Relaxed structures from a DFT study of Rh(CH3CH(CH2)CH3)(PF3)2 adsorbed on Al/Rh-terminated RhAl(110)

They can include metastable forms and reference structures, such as a clean host or a free molecule. Learned potentials proposed many of the starting structures, and made any amorphous part.

A slab (Al56C4F6H9P2Rh57), relaxed in rev-vdW-DF2 with the first 56 atoms held:
134
Lattice="14.6469 0 0 -4.8823 12.0831 0 0 0 25" pbc="T T F"
Al 3.662 0 6
Al 10.985 0 6
Rh 1.221 0.863 6
Rh 8.544 0.863 6
Al 6.103 1.726 6
Al 13.426 1.726 6
Rh 3.662 2.589 6
Rh 10.985 2.589 6
Al 1.221 3.452 6
Al 8.544 3.452 6
Rh -1.221 4.315 6
Rh 6.103 4.315 6
Al 3.662 5.178 6
Al 10.985 5.178 6
Rh 1.221 6.042 6
Rh 8.544 6.042 6
Al -1.221 6.905 6
Al 6.103 6.905 6
Rh 3.662 7.768 6
Rh 10.985 7.768 6
Al 1.221 8.631 6
Al 8.544 8.631 6
Rh -1.221 9.494 6
Rh 6.103 9.494 6
Al -3.662 10.357 6
Al 3.662 10.357 6
Rh 1.221 11.22 6
Rh 8.544 11.22 6
Al 0 0 8.114
Al 7.323 0 8.114
Rh 4.882 0.863 8.114
Rh 12.206 0.863 8.114
Al 2.441 1.726 8.114
Al 9.765 1.726 8.114
Rh 0 2.589 8.114
Rh 7.323 2.589 8.114
Al 4.882 3.452 8.114
Al 12.206 3.452 8.114
Rh 2.441 4.315 8.114
Rh 9.765 4.315 8.114
Al 0 5.178 8.114
Al 7.323 5.178 8.114
Rh -2.441 6.042 8.114
Rh 4.882 6.042 8.114
Al 2.441 6.905 8.114
Al 9.765 6.905 8.114
Rh 0 7.768 8.114
Rh 7.323 7.768 8.114
Al -2.441 8.631 8.114
Al 4.882 8.631 8.114
Rh 2.441 9.494 8.114
Rh 9.765 9.494 8.114
Al 0 10.357 8.114
Al 7.323 10.357 8.114
Rh -2.441 11.22 8.114
Rh 4.882 11.22 8.114
Al 3.663 0 10.235
Al 10.986 -0.001 10.236
Rh 1.222 0.863 10.18
Rh 8.544 0.862 10.182
Al 6.103 1.72 10.236
Al 13.426 1.725 10.237
Rh 3.658 2.588 10.175
Rh 10.974 2.604 10.193
Al 1.216 3.452 10.236
Rh -1.225 4.319 10.181
Rh 6.098 4.321 10.187
Al 3.654 5.174 10.24
Rh 1.219 6.041 10.183
Rh 8.553 6.032 10.185
Al -1.22 6.903 10.24
Rh 3.669 7.756 10.186
Rh 10.989 7.77 10.183
Al 1.222 8.63 10.237
Al 8.542 8.63 10.249
Rh -1.216 9.494 10.178
Rh 6.111 9.487 10.184
Al -3.656 10.364 10.236
Al 3.662 10.355 10.238
Rh 1.221 11.22 10.182
Rh 8.546 11.217 10.178
Al 8.551 3.45 10.259
Al 10.979 5.173 10.266
Al 6.109 6.91 10.251
Rh 4.877 0.856 12.244
Rh 12.208 0.86 12.237
Rh 0 2.592 12.242
Rh 7.312 2.564 12.241
Rh 2.428 4.307 12.243
Rh 0.001 7.773 12.245
Rh 2.441 9.488 12.242
Rh 9.775 9.534 12.239
Rh -2.431 11.23 12.243
Rh 4.881 11.218 12.243
Rh 9.775 4.28 12.344
Al 7.271 5.152 12.342
Rh -2.423 6.041 12.252
Rh 4.855 6.048 12.267
Al 9.822 6.973 12.349
Rh 7.324 7.769 12.273
Al 0.006 0.02 12.429
Al 2.434 1.724 12.425
Al 9.772 1.706 12.406
Al 4.858 3.424 12.379
Al 12.219 3.436 12.401
Al 0.002 5.176 12.429
Al 2.421 6.906 12.41
Al 4.882 8.646 12.395
Al -2.42 8.655 12.408
Al 0.007 10.359 12.427
Al 7.32 10.365 12.406
Al 2.437 12.066 12.43
H 5.237 5.934 14.258
Rh 8.658 5.928 14.304
H 6.827 4.208 15.188
F 11.437 4.171 15.235
H 6.115 8.029 15.249
F 9.438 2.797 15.328
P 9.852 4.335 15.254
C 5.535 5.929 15.363
F 8.402 9.107 15.449
C 6.896 5.268 15.484
H 4.487 4.029 15.679
P 8.953 7.632 15.652
C 5.466 7.371 15.845
H 4.438 7.759 15.77
H 3.478 5.479 15.926
F 10.464 8.03 15.914
C 4.486 5.059 16.069
H 7.239 5.317 16.528
F 9.783 4.545 16.84
H 5.777 7.442 16.9
H 4.691 5.012 17.151
F 8.522 7.481 17.169

A slab (Al56C4F6H9P2Rh57), relaxed in rev-vdW-DF2 with the first 56 atoms held:
134
Lattice="14.6469 0 0 -4.8823 12.0831 0 0 0 25" pbc="T T F"
Al 3.662 0 6
Al 10.985 0 6
Rh 1.221 0.863 6
Rh 8.544 0.863 6
Al 6.103 1.726 6
Al 13.426 1.726 6
Rh 3.662 2.589 6
Rh 10.985 2.589 6
Al 1.221 3.452 6
Al 8.544 3.452 6
Rh -1.221 4.315 6
Rh 6.103 4.315 6
Al 3.662 5.178 6
Al 10.985 5.178 6
Rh 1.221 6.042 6
Rh 8.544 6.042 6
Al -1.221 6.905 6
Al 6.103 6.905 6
Rh 3.662 7.768 6
Rh 10.985 7.768 6
Al 1.221 8.631 6
Al 8.544 8.631 6
Rh -1.221 9.494 6
Rh 6.103 9.494 6
Al -3.662 10.357 6
Al 3.662 10.357 6
Rh 1.221 11.22 6
Rh 8.544 11.22 6
Al 0 0 8.114
Al 7.323 0 8.114
Rh 4.882 0.863 8.114
Rh 12.206 0.863 8.114
Al 2.441 1.726 8.114
Al 9.765 1.726 8.114
Rh 0 2.589 8.114
Rh 7.323 2.589 8.114
Al 4.882 3.452 8.114
Al 12.206 3.452 8.114
Rh 2.441 4.315 8.114
Rh 9.765 4.315 8.114
Al 0 5.178 8.114
Al 7.323 5.178 8.114
Rh -2.441 6.042 8.114
Rh 4.882 6.042 8.114
Al 2.441 6.905 8.114
Al 9.765 6.905 8.114
Rh 0 7.768 8.114
Rh 7.323 7.768 8.114
Al -2.441 8.631 8.114
Al 4.882 8.631 8.114
Rh 2.441 9.494 8.114
Rh 9.765 9.494 8.114
Al 0 10.357 8.114
Al 7.323 10.357 8.114
Rh -2.441 11.22 8.114
Rh 4.882 11.22 8.114
Al 10.985 0.002 10.238
Rh 1.216 0.863 10.178
Rh 8.537 0.87 10.184
Al 6.105 1.727 10.249
Al 13.425 1.727 10.237
Rh 3.658 2.587 10.183
Rh 10.978 2.601 10.186
Al 1.22 3.454 10.24
Rh -1.219 4.316 10.183
Rh 6.094 4.325 10.186
Al 10.993 5.183 10.239
Rh 1.225 6.038 10.181
Rh 8.549 6.036 10.187
Al -1.216 6.905 10.236
Rh 3.673 7.753 10.193
Rh 10.989 7.769 10.175
Al 1.22 8.632 10.237
Al 8.544 8.637 10.236
Rh -1.222 9.493 10.18
Rh 6.103 9.495 10.182
Al -3.663 10.357 10.235
Al 3.661 10.358 10.236
Rh 1.218 11.223 10.178
Rh 8.543 11.22 10.182
Al -1.226 12.076 10.236
Al 8.538 3.447 10.251
Al 3.668 5.184 10.266
Al 6.096 6.906 10.259
Rh 4.873 0.823 12.239
Rh 12.206 0.869 12.242
Rh -0.001 2.584 12.245
Rh -2.428 6.05 12.243
Rh 0 7.765 12.242
Rh 7.335 7.793 12.241
Rh 2.439 9.497 12.237
Rh 9.77 9.501 12.244
Rh -2.451 11.21 12.243
Rh 4.884 11.222 12.243
Rh 7.324 2.588 12.274
Al 4.825 3.384 12.35
Rh 2.423 4.316 12.252
Rh 9.792 4.31 12.267
Al 7.377 5.206 12.342
Rh 4.872 6.077 12.344
Al 2.42 1.702 12.408
Al 9.765 1.711 12.395
Al 12.226 3.451 12.41
Al -0.002 5.181 12.429
Al 2.428 6.92 12.401
Al 9.789 6.933 12.378
Al -2.434 8.633 12.425
Al 4.875 8.65 12.407
Al -0.006 10.337 12.429
Al 7.328 10.374 12.43
Al 2.445 12.075 12.406
Al 9.757 12.081 12.427
Rh 5.993 4.428 14.303
H 9.416 4.434 14.255
F 3.208 6.175 15.236
H 7.817 6.158 15.181
H 8.553 2.341 15.261
P 4.793 6.014 15.256
F 5.204 7.553 15.333
F 6.274 1.25 15.447
C 9.118 4.445 15.36
C 7.754 5.099 15.479
P 5.712 2.72 15.651
H 10.156 6.354 15.661
H 10.228 2.626 15.778
F 4.205 2.31 15.915
C 9.198 3.007 15.853
H 11.174 4.913 15.918
C 10.163 5.328 16.059
H 7.411 5.051 16.524
F 4.861 5.801 16.842
H 8.889 2.942 16.908
H 9.959 5.381 17.14
F 6.145 2.875 17.168

A slab (Al56C4F6H9P2Rh57), relaxed in rev-vdW-DF2 with the first 56 atoms held:
134
Lattice="14.6469 0 0 -4.8823 12.0831 0 0 0 25" pbc="T T F"
Al 3.662 0 6
Al 10.985 0 6
Rh 1.221 0.863 6
Rh 8.544 0.863 6
Al 6.103 1.726 6
Al 13.426 1.726 6
Rh 3.662 2.589 6
Rh 10.985 2.589 6
Al 1.221 3.452 6
Al 8.544 3.452 6
Rh -1.221 4.315 6
Rh 6.103 4.315 6
Al 3.662 5.178 6
Al 10.985 5.178 6
Rh 1.221 6.042 6
Rh 8.544 6.042 6
Al -1.221 6.905 6
Al 6.103 6.905 6
Rh 3.662 7.768 6
Rh 10.985 7.768 6
Al 1.221 8.631 6
Al 8.544 8.631 6
Rh -1.221 9.494 6
Rh 6.103 9.494 6
Al -3.662 10.357 6
Al 3.662 10.357 6
Rh 1.221 11.22 6
Rh 8.544 11.22 6
Al 0 0 8.114
Al 7.323 0 8.114
Rh 4.882 0.863 8.114
Rh 12.206 0.863 8.114
Al 2.441 1.726 8.114
Al 9.765 1.726 8.114
Rh 0 2.589 8.114
Rh 7.323 2.589 8.114
Al 4.882 3.452 8.114
Al 12.206 3.452 8.114
Rh 2.441 4.315 8.114
Rh 9.765 4.315 8.114
Al 0 5.178 8.114
Al 7.323 5.178 8.114
Rh -2.441 6.042 8.114
Rh 4.882 6.042 8.114
Al 2.441 6.905 8.114
Al 9.765 6.905 8.114
Rh 0 7.768 8.114
Rh 7.323 7.768 8.114
Al -2.441 8.631 8.114
Al 4.882 8.631 8.114
Rh 2.441 9.494 8.114
Rh 9.765 9.494 8.114
Al 0 10.357 8.114
Al 7.323 10.357 8.114
Rh -2.441 11.22 8.114
Rh 4.882 11.22 8.114
Al 10.985 -0.001 10.239
Rh 1.214 0.861 10.174
Rh 8.542 0.869 10.182
Al 13.421 1.726 10.235
Rh 3.668 2.585 10.193
Rh 10.983 2.59 10.178
Al 8.541 3.448 10.247
Al 1.216 3.453 10.235
Rh -1.22 4.315 10.184
Rh 6.101 4.321 10.185
Al 10.991 5.179 10.235
Rh 1.223 6.04 10.182
Rh 8.547 6.045 10.182
Al -1.218 6.904 10.235
Rh 3.667 7.757 10.19
Rh 10.988 7.769 10.177
Al 1.22 8.633 10.238
Al 8.542 8.634 10.24
Rh -1.222 9.494 10.18
Rh 6.101 9.492 10.184
Al -3.665 10.354 10.234
Al 3.661 10.357 10.239
Rh 1.212 11.232 10.189
Rh 8.544 11.219 10.182
Al -1.226 12.078 10.239
Al 6.11 1.731 10.257
Al 3.669 5.185 10.256
Al 6.096 6.906 10.262
Rh 12.205 0.864 12.242
Rh -0.014 2.581 12.243
Rh 2.416 4.313 12.236
Rh 9.794 4.312 12.237
Rh -2.432 6.048 12.242
Rh -0.002 7.764 12.243
Rh 2.438 9.499 12.241
Rh 9.77 9.496 12.243
Rh -2.457 11.21 12.24
Rh 4.886 11.22 12.245
Rh 4.877 0.833 12.271
Rh 7.337 2.587 12.273
Al 7.387 5.228 12.347
Rh 4.868 6.066 12.312
Rh 7.327 7.794 12.251
Al 2.402 1.71 12.359
Al 9.77 1.72 12.409
Al 4.847 3.422 12.37
Al 12.213 3.452 12.428
Al -0.009 5.178 12.426
Al 2.431 6.92 12.4
Al 9.788 6.92 12.398
Al -2.438 8.629 12.425
Al 4.874 8.639 12.423
Al -0.006 10.334 12.416
Al 7.327 10.369 12.431
Al 2.458 12.081 12.399
Al 9.752 12.078 12.425
H 4.74 1.27 14.241
Rh 6.153 4.38 14.314
H 3.183 3.059 15.031
C 4.782 1.595 15.34
H 6.901 1.973 15.323
F 3.18 5.774 15.262
P 4.765 5.675 15.418
C 5.971 2.528 15.517
F 9.16 3.599 15.516
P 7.97 4.649 15.535
F 8.846 5.972 15.494
H 2.626 1.47 15.615
F 5.058 7.223 15.608
C 3.437 2.212 15.69
H 1.082 11.904 15.846
H -0.684 11.669 15.958
C 5.018 0.302 16.134
H 5.981 2.875 16.563
H 3.453 2.592 16.725
F 4.725 5.324 16.972
F 7.746 4.634 17.104
H 5.059 0.519 17.214
